Relaxed structures: amorphous Si45Al25K16P14 oxide

A learned potential made each cell by melting and quenching, and DFT then relaxed it at 0 K.

A cell of the glass, with its volume free (Al9K6O63P5Si17), relaxed in r2SCAN+rVV10:
100
Lattice="11.6011 0 0 0 11.6011 0 0 0 11.6011" pbc="T T T"
K 0.656 9.764 0.022
O 0.931 3.295 0.093
O 4.103 3.93 0.374
O 10.218 11.538 0.519
O 6.303 5.458 0.597
O 8.896 5.496 1.239
K 5.261 11.467 1.164
O 7.473 7.661 1.509
O 3.023 1.666 1.628
Si 7.397 6.034 1.593
Si 3.688 3.166 1.75
Si 0.859 3.745 1.669
O 11.437 4.952 1.895
O 2.344 4.034 2.234
O 1.346 11.147 2.275
O 0.33 2.329 2.423
O 8.185 10.156 2.42
Si 9.89 5.079 2.475
O 1.499 8.707 2.505
Al 1.727 1.18 2.663
O 4.951 2.985 2.699
Si 7.29 8.798 2.664
O 5.777 9.304 2.689
O 9.476 3.602 2.93
O 6.985 5.529 3.078
P 1.942 9.97 3.136
O 9.466 0.681 3.226
O 3.453 10.257 3.234
Al 10.276 2.161 3.341
O 6.81 0.705 3.359
K 10.635 9.005 3.538
Si 8.157 11.399 3.548
O 9.795 6.222 3.602
Al 5.832 2.075 3.904
O 7.781 8.164 4.059
Al 4.825 9.534 4.108
O 1.761 1.252 4.483
Si 6.693 4.841 4.52
O 6.897 3.258 4.622
O 1.402 10.189 4.571
O 5.103 5.198 4.849
Al 8.645 6.836 4.766
O 10.94 2.273 4.944
O 8.333 10.693 5.007
O 4.686 1.535 5.126
O 4.657 8.127 5.068
O 1.435 3.909 5.217
Si 0.878 2.417 5.284
O 5.415 10.64 5.34
O 7.696 5.595 5.544
O 0.326 6.386 5.594
Al 1.689 11.424 5.829
O 2.947 5.917 5.889
O 9.501 7.948 5.917
Si 1.433 5.336 6.032
Si 4.773 0.281 6.085
P 4.371 5.322 6.22
Al 8.249 9.351 6.164
Si 5.294 8.079 6.545
K 8.227 2.146 6.632
O 6.862 8.419 6.683
O 3.287 11.338 6.706
O 1.082 1.646 6.753
Al 10.855 7.177 6.753
O 4.28 4.07 6.976
O 5.115 6.455 6.985
O 0.652 10.643 6.955
O 5.597 0.689 7.51
O 10.716 3.247 7.54
O 1.081 4.945 7.612
O 4.421 8.851 7.64
O 8.846 10.147 7.643
O 10.339 0.746 7.769
O 10.168 5.871 7.751
O 0.217 8.134 7.787
Si 11.486 1.849 7.866
Si 11.151 4.702 8.171
Si 0.633 9.611 8.179
Al 3.491 10.13 8.197
K 7.34 5.815 8.369
Si 9.819 10.991 8.531
P 5.018 0.85 8.974
O 2.021 9.711 8.991
O 4.185 2.02 9.213
O 11.066 10.202 9.201
O 0.617 2.015 9.32
K 3.037 4.242 9.277
O 4.412 11.101 9.346
O 7.919 2.771 9.367
O 11.212 4.409 9.781
O 5.386 4.938 9.798
O 9.102 0.083 9.85
O 6.322 0.88 9.929
P 7.185 2.115 10.452
Si 11.555 2.982 10.466
O 10.229 2.153 10.927
P 9.507 0.781 11.171
Si 5.496 4.428 11.251
O 6.335 2.945 11.392
O 8.067 1.335 11.566

A cell of the glass, with its volume free (Al9K6O61P5Si16), relaxed in r2SCAN+rVV10:
97
Lattice="11.5751 0 0 0 11.5751 0 0 0 11.5751" pbc="T T T"
O 1.864 8.6 0.249
K 7.302 1.573 0.326
O 4.543 8.872 0.274
O 3.476 6.482 0.461
O 8.889 11.025 0.755
Al 3.179 2.417 0.952
O 3.026 4.158 1.064
Si 10.398 10.585 1.179
Al 8.291 9.404 1.316
P 2.973 5.562 1.621
O 4.701 1.983 1.666
K 11.038 4.264 1.726
O 1.761 1.829 1.753
Al 5.055 9.091 1.883
O 11.254 0.106 1.998
O 9.969 9.2 1.953
O 1.659 5.975 2.17
O 6.769 9.415 2.212
Si 0.971 0.806 2.707
O 4.065 5.541 2.799
O 4.634 10.513 2.828
O 4.179 8.031 2.922
O 6.584 0.661 3.058
Si 5.247 1.54 3.09
K 0.925 8.371 3.067
O 1.958 11.097 3.067
Al 6.483 10.59 3.595
Si 3.41 11.023 3.813
O 5.618 2.899 3.903
Si 4.328 6.795 3.886
O 3.978 0.977 4.004
O 0.517 1.642 3.997
K 3.009 3.427 4.018
O 10.33 3.999 4.425
O 7.985 10.101 4.466
O 5.804 6.747 4.577
O 8.186 5.642 4.892
O 8.036 3.036 5.028
Al 11.48 2.815 5.104
O 3.2 6.74 5.057
O 3.292 10.122 5.112
Si 6.45 3.034 5.261
Si 9.032 4.29 5.281
O 1.142 4.059 5.447
O 5.86 10.457 5.409
Si 6.738 5.905 5.597
O 5.96 4.487 5.793
P 7.382 10.055 5.885
O 6.137 1.937 6.389
O 7.247 8.588 6.358
O 10.877 2.239 6.624
Al 4.241 10.381 6.589
Si 3.26 6.689 6.707
O 3.935 0.575 6.789
Si 1.73 4.132 6.93
O 8.003 10.949 6.878
O 2.448 2.598 6.97
O 9.251 4.458 6.953
O 3.01 5.121 7.077
O 7.035 6.246 7.2
O 4.635 7.361 7.177
O 2.012 7.47 7.446
P 3.34 1.603 7.688
Al 6.208 7.985 7.669
Al 10.625 3.469 7.789
O 3.026 9.854 7.782
O 5.554 9.907 7.9
Si 6.106 2.19 7.989
O 0.56 4.362 7.997
Al 7.857 4.904 8.119
O 4.486 2.41 8.357
O 6.91 3.484 8.406
Si 2.393 8.638 8.537
K 9.852 11.555 8.456
O 6.533 0.835 8.767
O 2.478 0.926 8.764
K 10.9 6.965 9.136
Si 5.912 10.93 9.113
O 9.91 3.114 9.331
O 6.817 7.899 9.314
O 9.113 8.998 9.354
O 1.031 9.122 9.368
O 8.719 5.289 9.563
O 3.281 7.915 9.734
P 7.801 8.84 10.029
O 4.568 11.271 9.955
O 7.035 10.257 10.081
Si 3.165 0.453 10.208
P 9.583 4.241 10.421
O 10.834 4.969 10.826
Si 1.145 9.74 10.884
O 2.118 11.024 10.887
O 3.325 1.825 10.95
Si 3.325 7.975 11.351
O 11.288 10.175 11.431
O 8.81 3.616 11.54
O 7.891 8.415 11.501

A cell of the glass, with its volume free (Al9K6O61P5Si16), relaxed in r2SCAN+rVV10:
97
Lattice="11.1729 0 0 0 11.1729 0 0 0 11.1729" pbc="T T T"
O 2 5.551 0.193
O 10.101 9.541 0.492
O 6.958 0.374 0.65
O 0.691 2.367 0.56
O 2.083 0.175 0.76
Si 2.783 6.733 0.924
Al 8.771 8.481 0.92
O 9.482 3.828 1.289
O 4.305 6.316 1.317
O 4.878 10.275 1.636
O 7.317 9.14 1.683
Al 11.039 3.168 1.791
Si 6.456 10.491 1.794
Al 3.277 10.994 1.983
O 9.507 7.502 2.231
O 4.353 4.087 2.306
O 0.989 4.356 2.333
O 6.447 5.574 2.367
O 1.983 6.899 2.503
K 11.07 10.943 2.544
P 4.976 5.556 2.566
O 3.664 1.438 2.663
O 2.502 9.852 3.042
O 10.584 2.258 3.246
Si 4.359 2.735 3.208
Si 1.186 5.589 3.242
O 6.907 11.154 3.218
O 5.928 2.465 3.593
K 8.265 4.26 3.62
P 10.128 7.547 3.628
Al 1.88 8.465 3.75
O 0.087 8.6 3.692
O 4.444 6.15 3.818
O 10.949 6.184 3.796
Si 6.491 1.106 4.264
K 6.507 7.815 4.351
O 1.95 5.058 4.613
O 1.382 2.573 4.729
O 3.707 3.225 4.68
O 9.148 7.591 4.739
P 10.887 2.367 4.769
O 7.839 1.571 5.079
P 2.343 3.679 5.196
O 5.389 0.491 5.265
O 10.336 3.629 5.342
O 2.262 7.817 5.338
O 10.71 1.053 5.435
O 3.794 9.743 5.819
Si 3.303 8.324 6.478
Si 4.57 10.978 6.468
Si 7.846 1.447 6.684
O 2.338 3.824 6.682
O 4.702 7.44 6.671
O 5.472 4.889 6.776
K 10.921 5.875 6.755
O 7.971 11.013 7.047
O 6.421 1.984 7.22
O 3.665 0.73 7.381
K 0.797 0.008 7.528
O 5.664 10.214 7.471
O 8.968 2.187 7.582
Si 4.957 6.158 7.639
Al 5.74 3.479 7.723
O 2.731 8.596 7.949
O 7.581 8.696 7.857
P 7.104 10.105 7.944
Al 2.819 4.253 8.343
O 3.586 5.812 8.404
O 8.794 6.405 8.424
O 7.344 4.089 8.507
O 4.227 3.149 8.602
O 6.12 6.357 8.846
Al 3.758 1.446 8.985
Si 8.428 2.855 8.956
Al 8.836 8.091 9.029
O 9.923 9.438 8.997
O 1.318 4.295 9.184
Si 7.571 5.669 9.169
O 0.942 6.875 9.255
O 7.148 10.563 9.412
Al 2.028 8.207 9.506
O 2.174 1.478 9.62
O 9.619 3.482 9.778
O 7.513 1.916 9.861
O 1.128 9.57 9.946
O 5.048 0.85 9.97
Si 0.919 5.531 10.13
O 11 0.448 10.321
Si 6.581 0.689 10.307
Si 10.798 9.992 10.268
O 8.177 7.852 10.596
O 7.934 5.196 10.693
Si 1.251 1.113 10.908
O 10.637 5.534 10.859
K 5.579 8.111 10.937
Si 9.395 4.531 11.034
O 2.909 7.947 11.072

A cell of the glass, with its volume free (Al9K6O63P5Si17), relaxed in r2SCAN+rVV10:
100
Lattice="11.4702 0 0 0 11.4702 0 0 0 11.4702" pbc="T T T"
O 9.147 3.179 0.332
O 10.879 6.365 0.345
O 7.09 9.684 0.251
Si 3.516 0.045 0.365
O 2.281 10.505 0.39
K 7.347 0.882 0.551
Si 5.539 9.392 0.554
O 3.225 1.443 1.049
O 11.301 1.783 1.005
P 0.508 7.419 1.006
O 4.867 10.836 0.995
K 1.953 4.181 1.264
O 7.076 4.901 1.369
O 1.497 6.567 1.718
O 4.869 3.437 1.837
O 5.461 8.363 1.818
O 11.277 8.464 1.813
Si 6.233 4.027 2.381
Al 4.033 2.038 2.469
Al 10.988 1.843 2.683
O 7.255 2.72 2.745
O 9.293 1.34 3.002
O 7.737 7.624 3.11
K 1.508 9.829 3.109
O 5.134 0.999 3.225
O 11.014 3.525 3.182
Si 6.263 8.376 3.221
O 2.811 2.565 3.623
O 0.631 0.975 3.681
O 9.549 5.688 3.747
P 8.199 2.065 3.766
O 5.936 4.725 3.823
O 6.462 9.862 3.78
Si 10.109 4.256 4.248
O 5.435 7.362 4.236
Si 8.571 6.859 4.251
Al 5.993 11.459 4.266
Si 1.837 1.643 4.522
O 8.809 3.224 4.615
O 7.445 1.1 4.663
Si 5.963 5.965 4.851
O 2.685 0.415 5.158
O 9.362 7.94 5.186
O 7.522 6.166 5.312
O 1.261 2.575 5.74
K 4.799 2.812 5.736
O 10.81 4.447 5.697
O 5.223 0.009 5.819
O 9.813 10.509 5.788
O 5.127 5.433 6.138
Si 8.975 9.083 6.214
Si 3.696 11.301 6.318
Si 0.646 3.854 6.482
O 1.75 5.031 6.647
O 7.456 9.33 6.632
O 3.277 9.76 6.551
O 0.672 10.206 6.918
P 10.681 10.382 7.108
K 7.386 0.583 7.482
O 1.442 7.517 7.538
O 5.777 7.523 7.456
Al 2.001 9.141 7.533
O 3.527 0.802 7.607
Si 5.081 6.103 7.629
O 9.97 9.056 7.575
O 7.007 3.106 7.803
K 9.026 5.1 7.835
Si 2.002 6.07 7.908
O 10.307 0.098 7.989
O 0.111 3.458 7.968
Si 6.518 8.863 7.955
O 3.597 6.25 8.124
O 5.505 10.061 8.32
O 5.88 5.14 8.681
P 6.191 3.609 8.952
Al 3.542 1.667 9.095
O 4.872 2.84 9.083
O 7.515 8.487 9.115
O 1.571 5.226 9.228
O 2.491 9.596 9.17
Si 0.999 3.71 9.34
O 10.555 6.592 9.251
O 2.143 2.592 9.466
Al 4.188 10.033 9.47
Si 10.269 11.441 9.704
O 8.828 10.833 10.03
O 10.246 1.522 10.084
O 0.051 10.561 10.068
O 3.936 0.268 10.199
O 6.915 3.599 10.295
Al 8.23 9.244 10.492
O 0.044 3.689 10.644
P 9.946 6.748 10.589
Al 1.401 9.633 10.635
O 8.724 5.789 10.686
O 4.706 8.951 10.726
O 9.481 8.162 10.949
O 1.105 8.031 11.163
Si 10.539 2.562 11.301
Al 8 4.437 11.454

A cell of the glass, with its volume free (Al10K5O62P5Si16), relaxed in r2SCAN+rVV10:
98
Lattice="11.2512 0 0 0 11.2512 0 0 0 11.2512" pbc="T T T"
O 0.189 1.904 0.321
O 4.964 5.286 0.327
Si 10.007 2.665 0.432
Si 3.492 6.088 0.497
O 8.484 8.3 0.523
O 7.778 5.435 0.561
O 2.696 0.976 0.707
O 7.522 10.799 0.768
O 2.362 5.037 0.954
Si 6.243 5.272 1.277
Si 1.378 1.474 1.412
Si 8.514 9.736 1.408
O 10.107 10.073 1.518
O 3.805 7.203 1.617
Al 8.223 6.912 1.675
O 9.617 3.101 1.959
O 6.479 6.662 2.127
O 6.29 3.957 2.191
O 0.828 0.25 2.392
O 1.401 2.739 2.398
Al 1.953 4.343 2.464
O 9.61 6.613 2.565
Si 10.646 10.939 2.8
K 4.249 0.434 2.934
O 8.234 9.213 2.934
O 9.456 0.744 3.031
Al 4.753 7.577 3.029
O 5.741 9.016 3.116
Si 9.325 2.315 3.349
O 3.489 4.227 3.311
O 0.715 5.131 3.518
Si 6.64 3.626 3.745
Al 10.797 6.478 3.749
O 3.351 8.674 3.69
O 7.781 2.51 3.786
Si 7.049 8.963 4.019
O 10.799 10.258 4.263
O 5.319 2.977 4.433
O 10.361 2.762 4.483
O 7.135 4.941 4.497
O 5.083 6.612 4.542
P 3.796 3.429 4.596
O 0.299 7.785 4.56
O 3.035 2.168 4.78
Al 0.067 4.126 4.845
O 7.423 7.582 4.797
P 3.175 8.959 5.149
O 10.158 5.531 5.23
Si 0.318 9.224 5.21
O 6.871 10.042 5.225
O 1.885 9.806 5.328
Si 6.694 6.23 5.386
O 3.696 4.436 5.727
O 4.275 9.936 5.713
K 0.973 1.221 6.007
Al 4.019 6.149 6.031
O 3.084 7.699 5.964
O 0.958 4.009 6.278
Si 5.78 9.999 6.409
O 8.104 5.955 6.589
P 9.58 5.776 6.683
O 5.732 5.919 6.694
O 11.073 9.383 6.75
O 8.437 0.726 6.935
O 10.237 7.046 7.22
O 5.954 0.113 7.252
O 5.869 8.696 7.378
O 10.022 4.584 7.536
P 7.27 0.829 7.816
Si 0.399 3.951 7.814
O 3.54 6.057 7.795
O 6.73 2.28 8.013
Si 11.065 8.275 7.972
O 0.391 2.475 8.348
Al 5.143 5.66 8.366
O 1.276 7.836 8.388
O 1.13 5.026 8.762
Al 2.177 6.41 8.838
K 10.312 0.423 8.98
O 5.129 4.065 9.031
P 6.028 8.487 8.974
O 7.51 0.23 9.21
O 5.862 6.98 9.235
O 7.51 8.768 9.207
O 10.228 8.861 9.218
Si 6.391 3.144 9.383
O 7.657 4.16 9.545
O 5.083 9.362 9.69
O 9.135 6.385 9.862
Al 8.877 8.075 9.98
K 2.638 2.963 10.063
Si 8.693 4.981 10.438
O 3.012 6.71 10.352
O 6.237 2.143 10.636
Al 7.438 0.867 10.855
O 9.957 4.095 10.89
O 8.952 1.665 11.038
K 3.001 9.509 11.164

A cell of the glass, with its volume free (Al9K6O63P5Si17), relaxed in r2SCAN+rVV10:
100
Lattice="11.3807 0 0 0 11.3807 0 0 0 11.3807" pbc="T T T"
O 0.46 9.21 0.105
O 6.692 9.07 0.22
Si 8.544 5.758 0.413
P 6.276 7.648 0.529
O 3.028 9.307 0.776
O 8.184 4.277 0.923
O 10.018 6.142 0.909
O 8.484 10.734 0.985
O 7.496 6.858 1.102
P 9.102 0.727 1.309
O 11.024 3.458 1.266
O 5.226 7.671 1.611
O 7.931 1.556 1.904
Al 10.959 5.05 1.892
O 1.21 5.651 2.065
Al 3.804 8.559 2.11
O 10.292 0.573 2.18
Al 7.588 3.248 2.178
O 5.883 3.524 2.303
O 3.518 4.789 2.278
K 1.211 1.611 2.598
K 10.303 9.282 2.575
O 2.925 7.229 2.81
P 2.455 5.797 2.906
Si 4.731 4.104 3.224
O 4.127 9.821 3.25
K 6.638 11.011 3.357
O 10.291 5.178 3.568
O 8.473 3.462 3.717
O 4.083 2.931 4.12
O 5.202 5.336 4.149
O 2.29 5.352 4.337
O 3.08 0.621 4.457
P 9.332 4.44 4.477
O 1.804 9.759 4.5
O 8.676 10.273 4.529
Si 3.303 10.387 4.505
O 0.844 2.501 4.94
O 8.373 5.352 5.239
Si 3.895 1.811 5.264
O 1.374 7.376 5.344
O 10.834 9.179 5.543
O 5.305 0.986 5.645
O 10.142 3.74 5.619
O 8.629 7.833 5.556
Si 1.013 8.911 5.643
Si 9.201 9.367 5.678
Si 5.175 5.548 5.754
O 4.163 10.02 5.855
P 0.314 3.36 5.995
Si 2.039 6.026 6.01
O 6.258 6.741 6.04
O 1.042 4.691 6.241
Si 7.878 6.601 6.2
O 3.697 6.002 6.278
O 5.745 4.178 6.406
O 3.302 2.336 6.651
Si 5.092 11.098 6.691
O 6.492 10.415 7.032
O 1.6 9.458 7.062
O 8.9 9.749 7.251
O 0.105 2.758 7.398
O 1.693 6.605 7.626
O 8.217 6.276 7.747
O 4.354 0.167 8.028
Si 6.23 4.001 7.982
O 7.826 3.731 8.12
K 4.099 8.1 8.071
Si 7.511 9.738 8.108
K 9.021 1.304 8.243
Al 3.986 1.867 8.217
O 10.69 5.313 8.168
Si 1.215 10.066 8.486
O 1.288 0.296 8.567
O 5.367 2.822 8.635
O 6.877 8.337 8.58
O 5.816 5.424 8.66
Si 0.659 6.072 8.746
Al 9.019 4.903 8.757
Al 0.124 3.63 8.952
O 11.12 9.633 8.992
Al 6.938 6.681 9.16
O 7.782 10.641 9.428
O 1.341 4.787 9.491
O 2.963 2.037 9.625
O 2.278 9.481 9.604
O 9.913 3.681 9.8
O 0.17 7.205 9.793
Si 1.664 1.163 9.905
O 0.445 2.217 10.149
O 8.288 5.879 10.164
Si 10.901 8.611 10.259
K 3.919 4.508 10.521
O 5.813 6.946 10.647
O 9.374 8.631 10.706
Al 8.12 9.825 10.922
O 1.785 0.132 11.184
Al 10.438 2.774 11.205
Si 1.937 9.865 11.177
O 9.428 1.366 11.313
